Relaxed point defects in MoIr (Pmma)

Each is one defect in a periodic cell, named by the atoms that it adds and removes. Nearby atoms may have rearranged, and its site needn't be the most stable one. Unless it was free, the lattice is the bulk crystal's, which may come from another functional.

One Mo vacancy (Ir24Mo23), relaxed in r2SCAN:
47
Lattice="0 8.2773 4.7973 0 8.2773 -4.7973 -8.9024 0 -4.7973" pbc="T T T"
Mo -6.729 8.277 -8.078
Ir -6.683 4.142 -5.566
Ir -6.664 6.902 -5.567
Ir -6.664 9.653 -5.567
Ir -6.683 12.412 -5.566
Mo -4.422 5.524 -4.802
Mo -4.478 8.277 -4.795
Mo -4.422 11.031 -4.802
Ir -2.22 6.915 -4.039
Ir -2.22 9.64 -4.039
Mo -6.689 2.75 -3.19
Mo -6.668 5.51 -3.21
Mo -6.693 8.277 -3.179
Mo -6.668 11.045 -3.21
Mo -6.689 13.804 -3.19
Ir -4.451 1.366 -2.399
Ir -4.451 4.138 -2.399
Ir 0 4.139 -2.399
Ir -8.894 6.895 -2.432
Ir -4.451 6.891 -2.399
Ir -0.008 6.895 -2.366
Ir -8.894 9.66 -2.432
Ir -4.451 9.663 -2.399
Ir -0.008 9.66 -2.366
Ir -4.451 12.416 -2.399
Ir -4.451 15.188 -2.399
Mo -2.214 2.75 -1.607
Mo -2.235 5.51 -1.587
Mo -2.209 8.277 -1.619
Mo -2.235 11.045 -1.587
Mo -2.214 13.804 -1.607
Ir -6.682 6.915 -0.758
Ir -6.682 9.64 -0.758
Mo 0 2.697 0
Mo -4.48 5.524 0.005
Mo 0 5.537 0
Mo -4.424 8.277 -0.002
Mo 0 8.277 0
Mo -4.48 11.031 0.005
Mo 0 11.018 0
Mo 0 13.857 0
Ir -2.219 4.142 0.769
Ir -2.238 6.902 0.77
Ir -2.238 9.653 0.77
Ir -2.219 12.412 0.769
Ir 0 4.139 2.399
Mo -2.174 8.277 3.281

One Ir vacancy (Ir23Mo24), relaxed in r2SCAN:
47
Lattice="0 8.2773 4.7973 0 8.2773 -4.7973 -8.9024 0 -4.7973" pbc="T T T"
Mo -6.71 8.279 -7.976
Ir -6.677 4.134 -5.567
Ir -6.678 6.902 -5.578
Ir -6.685 9.657 -5.617
Ir -6.678 12.411 -5.578
Mo -4.451 5.527 -4.797
Mo -8.876 8.272 -4.81
Mo -4.451 8.286 -4.797
Mo -0.027 8.272 -4.784
Mo -8.876 11.042 -4.81
Mo -4.451 11.028 -4.797
Ir -2.225 6.902 -4.016
Ir -2.217 9.657 -3.978
Mo -6.71 2.758 -3.178
Mo -6.674 5.528 -3.209
Mo -6.673 8.273 -3.2
Mo -6.673 11.041 -3.2
Mo -6.674 13.785 -3.209
Ir -4.43 1.38 -2.405
Ir -4.464 4.133 -2.414
Ir -4.439 6.903 -2.383
Ir 0 6.888 -2.399
Ir -4.473 9.657 -2.393
Ir -4.439 12.411 -2.383
Ir -4.464 15.18 -2.414
Mo -2.229 2.764 -1.597
Mo -2.229 5.508 -1.589
Mo -2.192 8.279 -1.619
Mo -2.192 11.035 -1.619
Mo -2.229 13.806 -1.589
Ir -6.677 6.902 -0.77
Ir -6.684 9.657 -0.753
Mo -0.027 2.765 0.013
Mo -4.451 5.51 0
Mo 0 5.518 0
Mo -4.451 8.286 0
Mo -4.451 11.027 0
Mo 0 13.795 0
Ir -2.225 4.134 0.781
Ir -2.225 6.902 0.77
Ir -2.219 9.657 0.753
Ir -2.225 12.412 0.77
Ir 0 4.148 2.399
Ir 0 6.912 2.399
Ir 0 9.657 2.399
Ir 0 12.402 2.399
Mo -2.229 8.273 3.2
